Relaxed structures from a DFT study of Al(C2H5)3 adsorbed on Al/Ir-terminated IrAl(110)

They can include metastable forms and reference structures, such as a clean host or a free molecule. Learned potentials proposed many of the starting structures, and made any amorphous part.

A slab (Al33C6H15Ir32), relaxed in rev-vdW-DF2 with the first 32 atoms held:
86
Lattice="10.4141 0 0 -3.4714 9.8185 0 0 0 25" pbc="T T F"
Ir 0.868 1.227 6
Al 3.471 1.227 6
Ir 6.075 1.227 6
Al 8.678 1.227 6
Al 0 3.682 6
Ir 2.603 3.682 6
Al 5.207 3.682 6
Ir 7.81 3.682 6
Ir -0.868 6.136 6
Al 1.736 6.136 6
Ir 4.339 6.136 6
Al 6.943 6.136 6
Al -1.736 8.591 6
Ir 0.868 8.591 6
Al 3.471 8.591 6
Ir 6.075 8.591 6
Al 0 0 8.126
Ir 2.603 0 8.126
Al 5.207 0 8.126
Ir 7.81 0 8.126
Ir -0.868 2.455 8.126
Al 1.736 2.455 8.126
Ir 4.339 2.455 8.126
Al 6.943 2.455 8.126
Al -1.736 4.909 8.126
Ir 0.868 4.909 8.126
Al 3.471 4.909 8.126
Ir 6.075 4.909 8.126
Ir -2.603 7.364 8.126
Al 0 7.364 8.126
Ir 2.603 7.364 8.126
Al 5.207 7.364 8.126
Ir 0.858 1.235 10.201
Ir 6.112 1.204 10.206
Ir 2.597 3.687 10.198
Ir 7.82 3.675 10.201
Ir -0.861 6.133 10.197
Ir 4.335 6.137 10.199
Ir 0.87 8.588 10.2
Ir 6.041 8.617 10.206
Al 3.479 1.227 10.267
Al 8.679 1.228 10.312
Al 0.004 3.688 10.301
Al 5.208 3.674 10.264
Al 1.736 6.137 10.257
Al 6.939 6.142 10.267
Al -1.743 8.592 10.263
Al 3.467 8.584 10.32
Ir 4.357 2.449 12.265
Ir -0.843 2.495 12.343
Ir 0.876 4.922 12.337
Ir 6.06 4.905 12.269
Ir 2.561 7.307 12.286
Ir 7.801 7.377 12.261
Ir -0.866 9.808 12.27
Ir 4.341 9.803 12.446
Al 0.01 0.025 12.496
Al 1.774 2.443 12.492
Al 6.961 2.466 12.496
Al 8.653 4.941 12.493
Al 5.195 7.347 12.471
Al 1.728 9.809 12.469
Al 3.461 4.875 12.563
Al -0.029 7.345 12.559
Al 0.029 3.752 14.508
C 4.257 9.764 14.63
H 3.414 9.114 14.908
H 7.47 0.964 14.959
H 8.13 4.953 15.032
H 1.879 1.957 15.111
H 5.802 8.275 15.129
H 9.849 0.135 15.171
C 5.506 9.308 15.379
H 3.08 4.185 15.47
H -0.543 6.773 15.489
C 1.388 2.798 15.64
C -1.352 4.736 15.591
C -0.842 6.027 16.246
C 2.461 3.709 16.25
H 0.796 2.315 16.443
H 8.751 4.008 16.367
H 5.331 9.343 16.47
H 2.021 4.523 16.848
H 3.152 3.155 16.908
H 0.038 5.847 16.881
H -1.611 6.505 16.876

A slab (Al33C6H15Ir32), relaxed in rev-vdW-DF2 with the first 32 atoms held:
86
Lattice="10.4141 0 0 -3.4714 9.8185 0 0 0 25" pbc="T T F"
Ir 0.868 1.227 6
Al 3.471 1.227 6
Ir 6.075 1.227 6
Al 8.678 1.227 6
Al 0 3.682 6
Ir 2.603 3.682 6
Al 5.207 3.682 6
Ir 7.81 3.682 6
Ir -0.868 6.136 6
Al 1.736 6.136 6
Ir 4.339 6.136 6
Al 6.943 6.136 6
Al -1.736 8.591 6
Ir 0.868 8.591 6
Al 3.471 8.591 6
Ir 6.075 8.591 6
Al 0 0 8.126
Ir 2.603 0 8.126
Al 5.207 0 8.126
Ir 7.81 0 8.126
Ir -0.868 2.455 8.126
Al 1.736 2.455 8.126
Ir 4.339 2.455 8.126
Al 6.943 2.455 8.126
Al -1.736 4.909 8.126
Ir 0.868 4.909 8.126
Al 3.471 4.909 8.126
Ir 6.075 4.909 8.126
Ir -2.603 7.364 8.126
Al 0 7.364 8.126
Ir 2.603 7.364 8.126
Al 5.207 7.364 8.126
Ir 0.881 1.219 10.186
Al 3.481 1.22 10.25
Ir 6.081 1.226 10.198
Ir 2.616 3.672 10.186
Ir 7.764 3.709 10.236
Ir 4.385 6.103 10.222
Ir -0.909 6.171 10.236
Ir 0.871 8.586 10.198
Ir 6.121 8.56 10.222
Al 8.68 1.223 10.259
Al 0.01 3.674 10.264
Al 5.212 3.668 10.307
Al 1.74 6.137 10.258
Al -1.721 8.592 10.306
Al 3.474 8.589 10.271
Al 6.945 6.135 10.369
Ir 2.658 0.031 12.278
Ir -0.843 2.412 12.267
Ir 4.329 2.394 12.278
Al -1.622 4.827 12.336
Ir 0.916 4.901 12.264
Ir 2.626 7.335 12.271
Ir 4.374 9.807 12.271
Al 0.037 0.02 12.414
Al 3.464 4.87 12.414
Al 5.183 7.38 12.392
Al 6.963 2.393 12.508
Al 1.738 2.452 12.546
Al 0.065 7.369 12.505
Al 1.786 9.783 12.549
Ir 6.109 4.845 12.57
Ir -2.531 7.354 12.563
Al 7.449 5.785 14.445
H 4.259 5.406 14.605
H 6.756 8.964 14.575
C 5.277 4.977 14.674
C 7.457 8.11 14.657
H 4.549 2.951 14.919
H -1.226 9.374 14.95
H 6.804 7.489 15.335
C 5.215 3.655 15.444
H -0.531 3.871 15.417
H 5.686 5.75 15.39
H 6.196 3.164 15.519
C -1.734 8.545 15.468
H 0.014 5.532 15.628
H -0.994 7.74 15.583
C -0.643 4.759 16.058
C 8.305 5.215 16.138
H 4.826 3.81 16.466
H -2.03 8.888 16.475
H 7.694 4.4 16.56
H 8.213 6.052 16.853
H -0.246 4.505 17.055

A slab (Al33C6H15Ir32), relaxed in rev-vdW-DF2 with the first 32 atoms held:
86
Lattice="10.4141 0 0 -3.4714 9.8185 0 0 0 25" pbc="T T F"
Ir 0.868 1.227 6
Al 3.471 1.227 6
Ir 6.075 1.227 6
Al 8.678 1.227 6
Al 0 3.682 6
Ir 2.603 3.682 6
Al 5.207 3.682 6
Ir 7.81 3.682 6
Ir -0.868 6.136 6
Al 1.736 6.136 6
Ir 4.339 6.136 6
Al 6.943 6.136 6
Al -1.736 8.591 6
Ir 0.868 8.591 6
Al 3.471 8.591 6
Ir 6.075 8.591 6
Al 0 0 8.126
Ir 2.603 0 8.126
Al 5.207 0 8.126
Ir 7.81 0 8.126
Ir -0.868 2.455 8.126
Al 1.736 2.455 8.126
Ir 4.339 2.455 8.126
Al 6.943 2.455 8.126
Al -1.736 4.909 8.126
Ir 0.868 4.909 8.126
Al 3.471 4.909 8.126
Ir 6.075 4.909 8.126
Ir -2.603 7.364 8.126
Al 0 7.364 8.126
Ir 2.603 7.364 8.126
Al 5.207 7.364 8.126
Ir 0.874 1.226 10.198
Ir 6.088 1.219 10.186
Ir 2.557 3.709 10.236
Ir 7.822 3.672 10.186
Ir -0.823 6.103 10.222
Ir 4.298 6.172 10.236
Ir 0.914 8.559 10.222
Ir 6.078 8.585 10.198
Al 3.472 1.223 10.258
Al 8.688 1.22 10.25
Al 0.004 3.667 10.306
Al 5.218 3.675 10.264
Al 6.947 6.137 10.259
Al -1.733 8.589 10.271
Al 3.486 8.592 10.307
Al 1.738 6.135 10.369
Ir 7.865 0.03 12.278
Ir 4.363 2.412 12.264
Ir 9.536 2.393 12.278
Al 3.587 4.83 12.336
Ir 6.123 4.9 12.267
Ir -2.58 7.335 12.271
Ir -0.833 9.807 12.271
Al 5.242 0.02 12.413
Al 8.672 4.868 12.415
Al -0.023 7.381 12.392
Al 1.753 2.392 12.505
Al 6.946 2.454 12.546
Al 5.272 7.365 12.508
Al -3.421 9.783 12.549
Ir 0.902 4.844 12.564
Ir 2.675 7.354 12.569
Al 2.238 5.778 14.446
H -0.99 5.371 14.576
H 1.523 8.909 14.604
C 0.05 4.996 14.658
C 2.272 8.095 14.674
H 3.934 9.464 14.915
H -0.563 2.94 14.952
H 0.417 5.818 15.337
H 4.847 4.109 15.414
H 1.683 7.451 15.391
C 3.496 8.601 15.442
C 0.047 3.698 15.47
H 4.289 7.843 15.519
H 3.456 3.051 15.636
H 1.053 3.27 15.588
C 3.974 3.927 16.06
C 3.065 5.164 16.137
H -0.378 3.862 16.476
H 3.219 8.918 16.463
H 3.639 6.011 16.551
H 2.248 4.983 16.859
H 4.348 3.64 17.057

A slab (Al33C6H15Ir32), relaxed in rev-vdW-DF2 with the first 32 atoms held:
86
Lattice="10.4141 0 0 -3.4714 9.8185 0 0 0 25" pbc="T T F"
Ir 0.868 1.227 6
Al 3.471 1.227 6
Ir 6.075 1.227 6
Al 8.678 1.227 6
Al 0 3.682 6
Ir 2.603 3.682 6
Al 5.207 3.682 6
Ir 7.81 3.682 6
Ir -0.868 6.136 6
Al 1.736 6.136 6
Ir 4.339 6.136 6
Al 6.943 6.136 6
Al -1.736 8.591 6
Ir 0.868 8.591 6
Al 3.471 8.591 6
Ir 6.075 8.591 6
Al 0 0 8.126
Ir 2.603 0 8.126
Al 5.207 0 8.126
Ir 7.81 0 8.126
Ir -0.868 2.455 8.126
Al 1.736 2.455 8.126
Ir 4.339 2.455 8.126
Al 6.943 2.455 8.126
Al -1.736 4.909 8.126
Ir 0.868 4.909 8.126
Al 3.471 4.909 8.126
Ir 6.075 4.909 8.126
Ir -2.603 7.364 8.126
Al 0 7.364 8.126
Ir 2.603 7.364 8.126
Al 5.207 7.364 8.126
Ir 0.866 1.227 10.197
Ir 6.061 1.236 10.186
Ir 2.603 3.686 10.197
Ir 7.763 3.716 10.225
Ir 4.381 6.098 10.232
Ir -0.911 6.168 10.221
Ir 0.858 8.6 10.188
Ir 6.125 8.564 10.228
Al 3.463 1.232 10.256
Al 8.677 1.23 10.254
Al 0 3.686 10.269
Al 5.192 3.676 10.314
Al 1.732 6.135 10.259
Al -1.735 8.605 10.314
Al 3.46 8.6 10.262
Al 6.944 6.139 10.367
Ir 7.791 0.042 12.261
Ir 2.621 0.058 12.288
Ir 4.285 2.419 12.289
Ir 9.525 2.457 12.261
Ir 0.847 4.936 12.271
Ir 2.564 7.37 12.265
Al 5.095 7.45 12.312
Al 6.907 2.425 12.415
Al -1.71 4.889 12.398
Al 0.013 7.403 12.42
Al -0.01 0.052 12.506
Al 3.412 4.896 12.496
Al 5.212 0.003 12.566
Al 1.695 2.488 12.56
Ir 6.031 4.901 12.573
Ir 7.776 7.415 12.56
Al 6.373 6.536 14.427
H -0.915 6.76 14.651
C -1.916 7.224 14.71
H 5.358 3.554 14.755
C 6.18 4.286 14.776
H 7.671 2.675 14.898
H -1.165 9.232 15.001
H 3.293 7.042 15.198
H 8.351 4.247 15.26
C 7.436 3.641 15.374
H 8.05 6.442 15.404
C -1.837 8.526 15.513
H 5.775 4.982 15.553
H -2.813 9.022 15.606
H 5.308 8.471 15.674
C 5.343 7.389 15.893
C 3.914 6.865 16.093
H 3.884 5.78 16.294
H 7.292 3.448 16.452
H -1.446 8.341 16.528
H 5.92 7.291 16.832
H 3.414 7.362 16.941

A slab (Al33C6H15Ir32), relaxed in rev-vdW-DF2 with the first 32 atoms held:
86
Lattice="10.4141 0 0 -3.4714 9.8185 0 0 0 25" pbc="T T F"
Ir 0.868 1.227 6
Al 3.471 1.227 6
Ir 6.075 1.227 6
Al 8.678 1.227 6
Al 0 3.682 6
Ir 2.603 3.682 6
Al 5.207 3.682 6
Ir 7.81 3.682 6
Ir -0.868 6.136 6
Al 1.736 6.136 6
Ir 4.339 6.136 6
Al 6.943 6.136 6
Al -1.736 8.591 6
Ir 0.868 8.591 6
Al 3.471 8.591 6
Ir 6.075 8.591 6
Al 0 0 8.126
Ir 2.603 0 8.126
Al 5.207 0 8.126
Ir 7.81 0 8.126
Ir -0.868 2.455 8.126
Al 1.736 2.455 8.126
Ir 4.339 2.455 8.126
Al 6.943 2.455 8.126
Al -1.736 4.909 8.126
Ir 0.868 4.909 8.126
Al 3.471 4.909 8.126
Ir 6.075 4.909 8.126
Ir -2.603 7.364 8.126
Al 0 7.364 8.126
Ir 2.603 7.364 8.126
Al 5.207 7.364 8.126
Ir 0.865 1.23 10.196
Ir 6.066 1.233 10.192
Ir 2.607 3.682 10.196
Ir 7.773 3.71 10.223
Ir -0.881 6.146 10.2
Ir 4.383 6.109 10.227
Ir 0.869 8.591 10.196
Ir 6.084 8.582 10.202
Al 3.463 1.22 10.265
Al 8.677 1.227 10.262
Al -0.004 3.686 10.27
Al 5.205 3.683 10.322
Al 1.735 6.134 10.266
Al 6.941 6.133 10.33
Al -1.728 8.605 10.255
Al 3.471 8.585 10.266
Ir 7.803 0.004 12.262
Ir 4.297 2.41 12.278
Ir 9.536 2.454 12.266
Ir 0.867 4.913 12.275
Ir -2.593 7.39 12.329
Ir 2.596 7.354 12.268
Ir -0.878 9.808 12.276
Al 6.937 2.421 12.449
Al 10.407 0.007 12.525
Al 1.708 2.449 12.528
Al -1.709 4.916 12.47
Al 3.445 4.904 12.47
Al 0.002 7.36 12.543
Al 5.181 7.381 12.477
Al 1.728 9.793 12.524
Ir 6.055 4.861 12.552
Al 7.044 6.675 14.604
C 5.884 4.341 14.695
H 4.861 3.943 14.789
H 5.168 8.543 14.827
H 6.666 2.309 14.921
H 7.903 3.558 15.162
C 6.84 3.325 15.32
H 5.825 5.22 15.373
H -1.232 5.392 15.426
H -0.57 7.859 15.411
C 5.595 7.773 15.499
H 3.776 6.553 15.573
C -1.897 6.162 15.857
H 6.221 8.358 16.206
C 4.45 7.093 16.26
C -1.061 7.379 16.276
H 6.673 3.258 16.41
H 8.055 5.701 16.751
H 3.829 7.823 16.806
H -1.677 8.157 16.756
H 4.818 6.364 17.001
H -0.264 7.109 16.988
